Relaxed point defects in Zn3Ta2O8 (C2/c)

Each is one defect in a periodic cell, named by the atoms that it adds and removes. Nearby atoms may have rearranged, and its site needn't be the most stable one. Unless it was free, the lattice is the bulk crystal's, which may come from another functional.

O in place of one Zn atom (O65Ta16Zn23, charge -3, atomic moments summing to 0.9 μB), loosely relaxed in r2SCAN:
104
Lattice="-4.6877 0 -8.5331 8.8657 -8.4105 -0.0038 -8.8657 -8.4105 0.0038" pbc="T T T"
Zn -6.07 -12.469 -8.516
Zn -6.099 -3.965 -8.492
O -4.561 -11.43 -7.867
O -8.975 -7.32 -7.78
O -0.181 -7.265 -7.782
O -4.571 -3.022 -7.773
O -4.667 -15.985 -7.718
O -9.277 -11.752 -7.703
O -4.786 -7.543 -7.677
O -0.299 -11.828 -7.634
Ta -4.5 -9.58 -7.502
Ta -0.051 -5.391 -7.487
Ta -4.508 -1.117 -7.451
O -7.125 -13.558 -7.399
O -2.607 -9.43 -7.36
Ta -8.906 -5.453 -7.434
O -2.126 -13.775 -7.349
O -6.63 -9.573 -7.327
O 2.255 -9.523 -7.317
O -11.457 -9.444 -7.328
O -2.271 -5.326 -7.333
O -7.008 -5.24 -7.324
Zn -1.275 -10.592 -6.482
Zn -5.738 -6.425 -6.417
Zn -1.317 -2.204 -6.431
O -4.305 -13.31 -5.739
O -0.012 -9.438 -5.562
O -0.355 -13.79 -5.521
O -8.854 -9.478 -5.514
O -4.844 -9.539 -5.542
O 4.018 -9.503 -5.499
O -0.47 -5.312 -5.544
O -4.469 -5.236 -5.503
Ta -2.581 -13.791 -5.405
Ta -6.954 -9.67 -5.368
Ta 1.896 -9.511 -5.352
Ta -2.563 -5.404 -5.404
O -2.126 -11.751 -5.187
O -6.72 -7.574 -5.195
O -2.322 -3.337 -5.202
O -2.434 -15.683 -5.136
O 2.022 -7.574 -5.104
O -2.473 -7.27 -5.068
O -6.905 -11.517 -5.048
O 1.948 -11.428 -5.037
Zn -9.809 -8.21 -4.351
Zn -5.42 -12.664 -4.326
Zn 0.646 -12.747 -4.26
Zn -0.922 -8.232 -4.334
Zn -5.401 -3.98 -4.336
Zn -3.773 -8.612 -4.243
Zn 5.037 -8.434 -4.22
Zn 0.593 -4.423 -4.233
O 4.163 -6.456 -3.853
O -2.249 -9.564 -3.521
O -6.693 -5.342 -3.519
O -2.281 -1.111 -3.546
O -2.358 -13.474 -3.411
O -6.825 -9.288 -3.41
O 1.975 -9.28 -3.352
O -2.445 -5.044 -3.417
O 2.019 -5.286 -3.337
Ta -2.161 -11.45 -3.214
Ta -6.631 -7.209 -3.225
Ta 2.375 -7.186 -3.243
Ta -2.209 -2.967 -3.234
O -4.288 -11.545 -3.099
O -4.717 -7.37 -3.074
O -8.7 -7.334 -3.051
O 0.135 -7.256 -3.074
O -0.317 -3.12 -3.093
O -0.264 -11.571 -2.998
O -4.309 -3.071 -3.038
O 4.098 -7.975 -2.45
Zn -3.472 -14.657 -2.215
Zn -7.856 -10.4 -2.179
Zn -3.387 -6.219 -2.185
Zn 1.045 -10.414 -2.123
O -2.512 -11.501 -1.258
O -2.088 -7.38 -1.288
O -6.914 -7.293 -1.271
O 6.775 -7.329 -1.26
O 1.871 -7.248 -1.252
O -2.5 -3.083 -1.273
O 2.33 -3.131 -1.299
O 2.361 -11.591 -1.231
Ta -4.633 -11.447 -1.154
Ta -0.169 -7.171 -1.155
Ta -0.193 -15.622 -1.053
Ta 4.258 -11.472 -1.074
O 4.443 -5.071 -0.957
O -0.066 -13.738 -0.87
O -4.528 -9.563 -0.856
O 0.036 -9.24 -0.933
O -4.334 -5.093 -0.908
O 0.035 -0.886 -0.946
O -0.145 -5.305 -0.818
O 4.369 -9.654 -0.602
Zn -2.985 -8.64 -0.111
Zn 3.037 -8.219 -0.093
Zn 1.399 -4.341 -0.087
Zn 1.418 -12.828 -0.022
Zn 5.86 -8.526 -0.019
Zn -5.828 -8.247 -0.012

O in place of one Ta atom (O65Ta15Zn24, charge +1, atomic moments summing to 1.7 μB), loosely relaxed in r2SCAN:
104
Lattice="-4.6877 0 -8.5331 8.8657 -8.4105 -0.0038 -8.8657 -8.4105 0.0038" pbc="T T T"
Zn -6.089 -12.337 -8.517
Zn -7.696 -8.63 -8.489
Zn -10.521 -8.194 -8.489
Zn -6.108 -3.974 -8.455
Zn -1.598 -8.225 -8.384
O -4.538 -11.381 -7.902
O -0.045 -7.256 -7.787
O -4.783 -15.974 -7.687
O -8.995 -7.264 -7.694
O -4.548 -3.07 -7.727
O -9.213 -11.768 -7.625
O -0.327 -11.741 -7.647
O -4.92 -7.608 -7.632
Ta -4.457 -1.198 -7.506
O 2.212 -9.636 -7.431
Ta -4.485 -9.533 -7.401
Ta -8.926 -5.391 -7.441
Ta -0.021 -5.39 -7.392
O -2.167 -13.754 -7.29
O -7.006 -13.574 -7.337
O -6.626 -9.671 -7.281
O -11.454 -9.438 -7.284
O -2.17 -5.363 -7.311
O -2.599 -9.433 -7.232
O -7.042 -5.154 -7.211
Zn -5.675 -14.733 -6.473
Zn -1.3 -10.627 -6.388
Zn -5.799 -6.422 -6.384
Zn -1.297 -2.226 -6.378
O -4.394 -13.601 -5.563
O 3.959 -9.427 -5.582
Ta 1.843 -9.245 -5.582
O -0.417 -13.714 -5.477
O -4.82 -9.616 -5.483
O -8.869 -9.487 -5.471
O -0.052 -9.381 -5.537
O -0.421 -5.394 -5.479
O -4.469 -5.231 -5.54
O 2.01 -7.446 -5.439
Ta -2.578 -5.413 -5.393
Ta -2.5 -13.802 -5.331
Ta -6.986 -9.73 -5.333
O -2.296 -11.737 -5.151
O -6.688 -7.638 -5.165
O -2.298 -3.372 -5.172
O -2.517 -7.277 -5.093
O -2.482 -15.675 -4.996
O -6.881 -11.551 -4.961
O 1.989 -11.249 -4.687
Zn -5.27 -12.34 -4.397
Zn 5.108 -8.639 -4.299
Zn -9.79 -8.228 -4.305
Zn -0.93 -8.131 -4.324
Zn -5.34 -4.066 -4.257
Zn -3.756 -8.608 -4.236
Zn 0.57 -12.94 -4.033
O 2.061 -10.08 -3.729
Zn 0.447 -5.135 -3.744
O -6.659 -5.386 -3.551
O -2.188 -9.495 -3.476
O -2.241 -1.173 -3.504
O -2.383 -13.439 -3.374
O -6.878 -9.3 -3.358
O -2.442 -5.094 -3.395
O 2.53 -5.469 -3.299
Ta -2.192 -11.357 -3.187
Ta -6.576 -7.277 -3.217
O 4.209 -7.033 -3.237
O 2.849 -6.799 -3.166
Ta -2.128 -3.056 -3.195
O -8.698 -7.236 -3.074
O -0.04 -6.983 -3.061
O -0.311 -11.62 -2.958
O -4.27 -11.457 -3.028
O -4.69 -7.399 -3.025
O -0.246 -3.388 -3.026
O -4.239 -3.106 -3.031
Zn 1.001 -2.099 -2.196
Zn 1.019 -10.528 -2.066
Zn -3.375 -6.25 -2.127
Zn -3.281 -14.462 -2.027
O 2.387 -11.654 -1.257
O 6.803 -7.383 -1.346
O 2.341 -3.196 -1.267
O -2.533 -11.441 -1.234
O -2.129 -7.412 -1.172
O -6.934 -7.289 -1.249
Ta -0.227 -7.163 -1.158
O -2.48 -3.07 -1.241
Ta -0.157 -15.614 -1.122
Ta -4.638 -11.409 -1.062
Ta 4.268 -11.423 -1.091
O 0.283 -9.143 -0.987
O 1.812 -7.379 -0.948
O -4.31 -5.073 -0.874
O 4.487 -5.044 -0.864
O 0.088 -0.878 -0.938
O -0.11 -13.756 -0.785
O 4.292 -9.536 -0.848
O -4.56 -9.547 -0.735
O -0.096 -5.325 -0.742
Zn 5.87 -8.615 -0.191
Zn 1.421 -12.812 -0.012
Zn 1.443 -4.379 -0.007

O in place of one Ta atom (O65Ta15Zn24, charge -1, atomic moments summing to 1.8 μB), loosely relaxed in r2SCAN:
104
Lattice="-4.6877 0 -8.5331 8.8657 -8.4105 -0.0038 -8.8657 -8.4105 0.0038" pbc="T T T"
Zn -6.084 -12.371 -8.5
Zn -10.534 -8.215 -8.498
Zn -1.661 -8.193 -8.488
Zn -6.1 -4.009 -8.464
O -4.549 -11.473 -7.771
O -0.101 -7.245 -7.771
O -4.761 -15.983 -7.684
O -0.359 -11.752 -7.651
O -9.018 -7.273 -7.708
O -4.525 -3.099 -7.743
O -9.199 -11.76 -7.623
O -4.861 -7.607 -7.609
Ta -4.522 -9.575 -7.458
Ta -8.935 -5.404 -7.463
Ta -4.497 -1.232 -7.494
O 2.252 -9.646 -7.394
Ta -0.033 -5.389 -7.372
O -2.18 -13.768 -7.293
O -7.013 -13.599 -7.32
O -6.655 -9.659 -7.272
O -11.469 -9.446 -7.296
O -2.625 -9.448 -7.305
O -2.165 -5.315 -7.281
O -7.056 -5.186 -7.223
Zn -5.687 -14.772 -6.45
Zn -1.332 -10.605 -6.408
Zn -5.781 -6.437 -6.404
Zn -1.308 -2.218 -6.39
O 4.004 -9.485 -5.56
O -0.416 -13.723 -5.49
O -4.386 -13.636 -5.549
O -4.845 -9.588 -5.489
O -8.868 -9.502 -5.461
O -0.059 -9.408 -5.548
Ta 1.854 -9.345 -5.451
O 2.039 -7.518 -5.457
O -0.416 -5.377 -5.459
O -4.467 -5.24 -5.521
Ta -2.582 -5.41 -5.371
Ta -2.485 -13.81 -5.329
Ta -6.967 -9.72 -5.319
O -2.289 -11.749 -5.151
O -6.708 -7.608 -5.158
O -2.3 -3.361 -5.159
O -2.502 -7.276 -5.088
O -2.47 -15.683 -4.98
O -6.861 -11.543 -4.959
O 1.98 -11.402 -5.016
Zn -5.257 -12.351 -4.401
Zn 5.087 -8.625 -4.271
Zn -9.794 -8.264 -4.296
Zn -0.914 -8.155 -4.323
Zn -5.361 -3.971 -4.332
Zn 0.684 -12.745 -4.246
Zn -3.772 -8.601 -4.245
Zn 0.423 -5.153 -3.694
O 2.071 -9.616 -3.523
O -2.212 -9.513 -3.496
O -6.672 -5.352 -3.528
O -2.258 -1.173 -3.481
O -2.387 -13.444 -3.367
O -6.861 -9.29 -3.353
O -2.436 -5.086 -3.383
O 2.533 -5.465 -3.319
Ta -2.148 -11.368 -3.18
Ta -6.582 -7.219 -3.22
O 4.2 -7.049 -3.207
O 2.83 -6.8 -3.179
Ta -2.136 -3.057 -3.178
O -8.707 -7.285 -3.056
O -0.032 -7.006 -3.078
O -0.271 -11.585 -3.009
O -4.26 -11.468 -3.025
O -4.692 -7.375 -3.029
O -0.247 -3.371 -3.022
O -4.256 -3.105 -3.031
Zn -7.845 -10.501 -2.191
Zn 1.047 -10.413 -2.112
Zn -3.317 -6.274 -2.092
Zn -3.289 -14.482 -2.024
O 6.788 -7.39 -1.297
O 2.352 -3.215 -1.271
O 2.362 -11.61 -1.242
O -2.506 -11.467 -1.235
O -2.067 -7.402 -1.164
O -6.935 -7.278 -1.247
O -2.492 -3.082 -1.233
Ta -0.162 -15.631 -1.11
Ta -4.625 -11.417 -1.068
Ta 4.248 -11.412 -1.093
Ta -0.05 -7.196 -1.146
O 1.823 -7.22 -0.983
O 0.047 -9.285 -0.921
O -4.327 -5.071 -0.888
O 4.506 -5.04 -0.852
O 0.087 -0.891 -0.938
O -0.114 -13.768 -0.791
O 4.32 -9.533 -0.822
O -0.156 -5.315 -0.763
O -4.549 -9.556 -0.742
Zn 5.861 -8.592 -0.063
Zn 1.435 -4.462 -0.067
Zn 1.415 -12.812 -0.022
Zn -2.977 -8.609 -0.011

O in place of one Ta atom (O65Ta15Zn24, charge -3), loosely relaxed in r2SCAN:
104
Lattice="-4.6877 0 -8.5331 8.8657 -8.4105 -0.0038 -8.8657 -8.4105 0.0038" pbc="T T T"
Zn -6.094 -12.384 -8.479
Zn 1.181 -8.598 -8.482
Zn -10.57 -8.258 -8.486
Zn -6.12 -3.956 -8.42
O -4.564 -11.451 -7.78
O -0.127 -7.248 -7.764
O -4.713 -15.984 -7.663
O -0.356 -11.754 -7.678
O -9.049 -7.285 -7.727
O -4.487 -3.125 -7.741
O -9.191 -11.764 -7.621
O -4.936 -7.603 -7.592
Ta -4.53 -9.55 -7.465
Ta -8.955 -5.412 -7.491
Ta -4.565 -1.258 -7.463
O 2.3 -9.681 -7.4
Ta -0.024 -5.392 -7.368
O -2.18 -13.75 -7.313
O -7.008 -13.605 -7.295
O -6.667 -9.674 -7.269
O -11.492 -9.459 -7.28
O -2.628 -9.448 -7.318
O -2.161 -5.301 -7.278
O -7.075 -5.23 -7.289
Zn -1.306 -10.595 -6.427
Zn -5.809 -6.412 -6.383
Zn 3.179 -6.396 -6.382
Zn -1.323 -2.21 -6.403
O -4.355 -13.601 -5.625
O 2.033 -7.612 -5.567
O -0.403 -13.708 -5.524
O 4.034 -9.555 -5.507
O -8.862 -9.519 -5.454
O -4.846 -9.529 -5.494
O -0.04 -9.473 -5.497
O -0.413 -5.375 -5.454
O -4.454 -5.264 -5.519
Ta -2.566 -5.414 -5.367
Ta -2.48 -13.803 -5.338
Ta -6.952 -9.715 -5.308
O -2.263 -11.741 -5.159
O 2.01 -11.478 -5.242
Ta 1.896 -9.441 -5.246
O -2.292 -3.365 -5.161
O -6.745 -7.585 -5.147
O -2.477 -7.283 -5.084
O -2.408 -15.675 -5.027
O -6.805 -11.519 -4.971
Zn 0.738 -12.659 -4.352
Zn -5.364 -3.906 -4.407
Zn -5.298 -12.485 -4.327
Zn 5.064 -8.555 -4.267
Zn -9.781 -8.273 -4.289
Zn -0.878 -8.186 -4.326
Zn -3.758 -8.591 -4.23
Zn 0.518 -5.226 -3.72
O -2.219 -9.525 -3.488
O -6.68 -5.329 -3.528
O -2.259 -1.173 -3.496
O -2.366 -13.447 -3.373
O 2.008 -9.403 -3.401
O 4.319 -6.963 -3.364
O 2.468 -5.429 -3.41
O -2.451 -5.083 -3.383
O -6.855 -9.282 -3.344
Ta -2.131 -11.389 -3.181
Ta -6.605 -7.186 -3.211
Ta -2.119 -3.053 -3.189
O -0.096 -7 -3.058
O 2.892 -6.808 -3.06
O -0.249 -11.581 -3.03
O -4.253 -11.491 -3.026
O -4.707 -7.364 -3.041
O -8.715 -7.298 -3.029
O -0.241 -3.376 -3.038
O -4.264 -3.101 -3.048
Zn -7.84 -10.505 -2.189
Zn -3.323 -14.553 -2.065
Zn 1.053 -10.385 -2.111
Zn -3.335 -6.269 -2.097
O 2.357 -3.217 -1.26
O 2.358 -11.592 -1.236
O -2.488 -11.469 -1.237
O -2.11 -7.406 -1.156
O 6.791 -7.39 -1.228
O -6.924 -7.268 -1.24
O -2.497 -3.077 -1.245
Ta -0.165 -15.642 -1.07
Ta -4.621 -11.442 -1.08
Ta 4.247 -11.396 -1.115
Ta -0.092 -7.168 -1.132
O 0.017 -9.266 -0.914
O -4.354 -5.061 -0.916
O 0.099 -0.897 -0.93
O -0.114 -13.768 -0.779
O 4.33 -9.521 -0.808
O 1.74 -7.152 -0.845
O -0.222 -5.287 -0.769
O 4.546 -5.048 -0.848
O -4.552 -9.575 -0.747
Zn 1.428 -4.51 -0.101
Zn 1.401 -12.79 -0.022
Zn -2.992 -8.62 0.002
Zn 3.018 -8.189 -0.007

O in place of one Ta atom (O65Ta15Zn24, charge -5), loosely relaxed in r2SCAN:
104
Lattice="-4.6877 0 -8.5331 8.8657 -8.4105 -0.0038 -8.8657 -8.4105 0.0038" pbc="T T T"
Zn -10.539 -8.264 -8.452
Zn -6.11 -12.406 -8.439
Zn -6.143 -3.715 -8.202
Zn 1.2 -8.534 -8.123
O -0.279 -7.182 -8.001
O -4.597 -11.433 -7.776
O -9.04 -7.277 -7.685
O -4.328 -3.121 -7.664
O -4.695 -16.005 -7.566
O -9.216 -11.755 -7.638
O -0.352 -11.767 -7.638
O -4.907 -7.552 -7.603
Ta -4.482 -9.516 -7.491
Ta -8.956 -5.405 -7.452
O 2.373 -10.048 -7.44
Ta -0.078 -5.415 -7.436
Ta -4.482 -1.247 -7.412
O -2.196 -13.72 -7.279
O -7.055 -13.636 -7.305
O -6.679 -9.619 -7.29
O -2.667 -9.513 -7.272
O -2.213 -5.281 -7.318
O -7.082 -5.177 -7.257
O -11.43 -9.45 -7.214
Zn -1.336 -10.574 -6.443
Zn -5.825 -6.405 -6.397
Zn -1.284 -2.235 -6.354
O 1.775 -7.913 -6.205
Zn 2.991 -6.405 -6.123
O -0.406 -13.739 -5.487
O -4.38 -13.602 -5.523
O -8.867 -9.465 -5.451
O -4.868 -9.451 -5.507
O 4.016 -9.481 -5.467
O -0.468 -5.415 -5.511
O -4.479 -5.275 -5.499
Ta -6.949 -9.663 -5.354
O -0.052 -9.613 -5.382
Ta -2.574 -5.429 -5.413
Ta -2.523 -13.815 -5.311
Ta 1.905 -9.582 -5.274
O 1.999 -11.555 -5.167
O -2.289 -3.392 -5.16
O -2.24 -11.754 -5.131
O -6.79 -11.464 -5.107
O -6.773 -7.528 -5.122
O -2.475 -7.296 -5.103
O -2.437 -15.676 -4.998
Zn 0.686 -12.726 -4.265
Zn -5.371 -12.427 -4.268
Zn -9.796 -8.245 -4.254
Zn -0.87 -8.207 -4.332
O 2.173 -6.265 -4.321
Zn -5.371 -4.007 -4.296
Zn -3.754 -8.572 -4.237
Zn 5.048 -8.624 -4.079
Zn 0.497 -5.263 -3.764
O -2.229 -9.514 -3.472
O -2.167 -1.236 -3.5
O 2.013 -9.321 -3.449
O -6.7 -5.337 -3.445
O -2.496 -5.102 -3.41
O -2.355 -13.443 -3.34
O -6.857 -9.281 -3.35
Ta -2.12 -11.375 -3.172
Ta -6.622 -7.216 -3.165
O 2.437 -5.223 -3.21
Ta -2.1 -3.1 -3.173
O -0.229 -11.556 -2.988
O -4.23 -11.421 -3.042
O -4.718 -7.365 -3.03
O -0.241 -6.977 -3.036
O -0.227 -3.377 -3.045
O -4.279 -3.067 -3.032
O -8.727 -7.315 -2.948
O 4.444 -7.502 -2.75
Zn -7.847 -10.503 -2.196
Zn -3.256 -14.62 -2.078
Zn 1.073 -10.313 -2.114
Zn -3.341 -6.255 -2.084
O -2.488 -3.166 -1.251
O 2.379 -3.195 -1.292
O 2.375 -11.529 -1.234
O -2.467 -11.448 -1.225
Zn 3.429 -7.87 -1.192
O -6.885 -7.279 -1.197
Ta -4.601 -11.428 -1.094
Ta 4.287 -11.389 -1.076
O -2.13 -7.372 -1.135
Ta -0.103 -7.094 -1.113
Ta -0.153 -15.637 -0.956
O 6.849 -7.401 -1.022
O 1.739 -7.137 -1.014
O 0.011 -9.226 -0.93
O -4.385 -5.078 -0.885
O 4.594 -4.991 -0.905
O 0.175 -0.907 -0.868
O -0.071 -13.754 -0.739
O -4.544 -9.554 -0.747
O 4.468 -9.571 -0.708
O -0.281 -5.234 -0.705
Zn 1.415 -4.491 -0.171
Zn 1.415 -12.717 -0.002
Zn -2.99 -8.604 -0.018

O in place of one Ta atom (O65Ta15Zn24, charge +2, atomic moments summing to 0.9 μB), loosely relaxed in r2SCAN:
104
Lattice="-4.6877 0 -8.5331 8.8657 -8.4105 -0.0038 -8.8657 -8.4105 0.0038" pbc="T T T"
Zn -7.753 -8.627 -8.494
Zn -10.539 -8.181 -8.478
Zn -1.571 -8.264 -8.407
Zn -6.115 -3.963 -8.442
O -4.55 -11.396 -7.893
O -0.058 -7.258 -7.81
O -4.783 -15.972 -7.692
O -4.841 -7.589 -7.655
O -9.009 -7.262 -7.686
O -4.546 -3.072 -7.734
O -9.209 -11.768 -7.626
O -0.321 -11.749 -7.64
Ta -4.46 -1.199 -7.511
Ta -4.471 -9.576 -7.376
O 2.219 -9.626 -7.43
Ta -8.921 -5.391 -7.422
Ta -0.025 -5.39 -7.402
O -2.171 -13.757 -7.28
O -7.008 -13.591 -7.345
O -6.589 -9.569 -7.291
O -11.46 -9.433 -7.276
O -2.587 -9.442 -7.258
O -2.174 -5.369 -7.316
O -7.03 -5.176 -7.215
Zn -5.678 -14.743 -6.468
Zn -1.289 -10.639 -6.379
Zn -5.75 -6.411 -6.393
Zn -1.301 -2.223 -6.383
O 3.957 -9.436 -5.583
Ta 1.843 -9.243 -5.578
O -0.421 -13.722 -5.466
O -4.408 -13.614 -5.536
O -4.796 -9.636 -5.479
O -8.872 -9.466 -5.486
O -0.053 -9.376 -5.547
O -0.418 -5.408 -5.487
O -4.457 -5.213 -5.539
O 2.02 -7.444 -5.405
Ta -2.569 -5.41 -5.395
Ta -2.508 -13.805 -5.326
Ta -6.998 -9.691 -5.328
O -6.639 -7.624 -5.173
O -2.288 -3.374 -5.168
O -2.309 -11.735 -5.149
O -2.526 -7.279 -5.093
O -2.499 -15.675 -4.976
O -6.869 -11.525 -5.016
O 1.979 -11.241 -4.688
Zn -5.261 -12.296 -4.431
Zn 5.122 -8.661 -4.316
Zn -9.793 -8.216 -4.298
Zn -0.937 -8.133 -4.343
Zn -5.339 -4.03 -4.281
Zn -3.751 -8.61 -4.216
Zn 0.566 -12.957 -4.02
O 2.06 -10.076 -3.725
Zn 0.408 -5.119 -3.746
O -6.642 -5.371 -3.556
O -2.179 -9.491 -3.465
O -2.229 -1.173 -3.502
O -2.39 -13.435 -3.37
O -6.88 -9.289 -3.372
O -2.408 -5.101 -3.393
Ta -2.194 -11.355 -3.183
Ta -6.567 -7.253 -3.211
O 2.541 -5.48 -3.233
Ta -2.123 -3.052 -3.19
O -8.687 -7.227 -3.082
O 4.15 -7.086 -3.144
O -0.033 -6.985 -3.069
O 2.816 -6.799 -3.111
O -0.314 -11.628 -2.957
O -4.274 -11.448 -3.032
O -4.685 -7.398 -3.014
O -0.235 -3.379 -3.032
O -4.23 -3.114 -3.03
Zn -7.857 -10.503 -2.192
Zn 1.022 -10.547 -2.082
Zn -3.392 -6.218 -2.137
Zn -3.28 -14.465 -2.027
O 6.805 -7.385 -1.357
O -6.931 -7.277 -1.253
O 2.337 -3.205 -1.278
O 2.385 -11.65 -1.245
O -2.536 -11.439 -1.229
O -2.151 -7.406 -1.166
Ta -0.278 -7.14 -1.18
O -2.478 -3.073 -1.238
Ta -0.156 -15.617 -1.126
Ta -4.643 -11.409 -1.066
Ta 4.271 -11.441 -1.091
O 0.262 -9.157 -1.001
O 1.769 -7.467 -0.955
O -4.316 -5.075 -0.863
O 4.48 -5.043 -0.871
O 0.094 -0.874 -0.944
O -0.104 -13.756 -0.796
O 4.306 -9.55 -0.846
O -0.108 -5.323 -0.752
O -4.587 -9.546 -0.74
Zn 5.881 -8.618 -0.197
Zn 1.429 -12.83 -0.016
Zn -1.402 -12.375 -0.007
Zn 1.444 -4.375 -0.009

O in place of one Ta atom (O65Ta15Zn24, charge -2, atomic moments summing to 0.9 μB), loosely relaxed in r2SCAN:
104
Lattice="-4.6877 0 -8.5331 8.8657 -8.4105 -0.0038 -8.8657 -8.4105 0.0038" pbc="T T T"
Zn -6.085 -12.384 -8.492
Zn 1.178 -8.602 -8.527
Zn -10.575 -8.246 -8.483
Zn -6.128 -3.989 -8.418
O -4.553 -11.467 -7.773
O -0.123 -7.24 -7.779
O -4.521 -3.103 -7.751
O -4.716 -15.969 -7.683
O -0.36 -11.766 -7.668
O -9.051 -7.29 -7.718
O -9.194 -11.754 -7.626
O -4.856 -7.603 -7.591
Ta -4.509 -9.566 -7.456
Ta -8.955 -5.421 -7.483
Ta -4.569 -1.237 -7.469
O 2.297 -9.617 -7.38
Ta -0.032 -5.387 -7.373
O -2.196 -13.767 -7.299
O -7.012 -13.608 -7.312
O -6.653 -9.647 -7.27
O -2.607 -9.454 -7.312
O -11.498 -9.447 -7.274
O -7.076 -5.25 -7.274
O -2.162 -5.298 -7.277
Zn -1.285 -10.599 -6.408
Zn -5.788 -6.432 -6.397
Zn 3.171 -6.398 -6.435
Zn -1.327 -2.204 -6.403
O -4.384 -13.636 -5.556
O -0.419 -13.732 -5.509
O -4.842 -9.579 -5.486
O -8.869 -9.506 -5.46
O 4.03 -9.549 -5.506
O -0.032 -9.442 -5.494
O 2.084 -7.585 -5.476
O -0.408 -5.367 -5.461
O -4.458 -5.254 -5.523
Ta -2.577 -5.412 -5.368
Ta -2.483 -13.806 -5.332
Ta -6.965 -9.712 -5.316
O -2.27 -11.748 -5.154
O 1.998 -11.48 -5.215
Ta 1.893 -9.461 -5.236
O -6.722 -7.6 -5.156
O -2.293 -3.362 -5.156
O -2.481 -7.278 -5.082
O -2.461 -15.678 -4.978
O -6.855 -11.536 -4.963
Zn -5.255 -12.357 -4.402
Zn -5.377 -3.931 -4.386
Zn 0.734 -12.698 -4.338
Zn 5.078 -8.598 -4.261
Zn -9.794 -8.269 -4.292
Zn -0.883 -8.163 -4.32
Zn -3.757 -8.606 -4.241
Zn 0.427 -5.143 -3.699
O -2.208 -9.521 -3.487
O -6.673 -5.346 -3.527
O -2.262 -1.168 -3.477
O -2.397 -13.449 -3.364
O 2.021 -9.397 -3.396
O -6.858 -9.29 -3.354
O -2.442 -5.081 -3.383
O 2.809 -6.801 -3.295
O 2.525 -5.456 -3.334
Ta -2.119 -11.378 -3.18
Ta -6.586 -7.202 -3.218
O 4.183 -7.046 -3.219
Ta -2.139 -3.052 -3.181
O -8.709 -7.294 -3.051
O -0.059 -6.977 -3.067
O -0.244 -11.584 -3.034
O -4.253 -11.469 -3.03
O -4.693 -7.375 -3.042
O -0.25 -3.362 -3.024
O -4.266 -3.105 -3.044
Zn -7.843 -10.497 -2.186
Zn 1.065 -10.389 -2.109
Zn -3.315 -6.282 -2.095
Zn -3.309 -14.505 -2.028
O 6.78 -7.392 -1.272
O 2.357 -3.225 -1.283
O 2.36 -11.607 -1.242
O -2.494 -11.474 -1.239
O -2.077 -7.406 -1.161
O -6.93 -7.272 -1.249
O -2.499 -3.093 -1.236
Ta -0.165 -15.64 -1.099
Ta -4.621 -11.421 -1.08
Ta 4.246 -11.413 -1.103
Ta -0.05 -7.179 -1.141
O 1.811 -7.172 -0.968
O 0.046 -9.267 -0.906
O -4.348 -5.079 -0.909
O 4.514 -5.036 -0.853
O 0.092 -0.889 -0.938
O -0.117 -13.769 -0.795
O 4.335 -9.536 -0.819
O -4.555 -9.561 -0.748
O -0.183 -5.302 -0.743
Zn 1.426 -4.461 -0.068
Zn 1.409 -12.808 -0.03
Zn -2.989 -8.607 -0.008
Zn 3.02 -8.199 -0.002
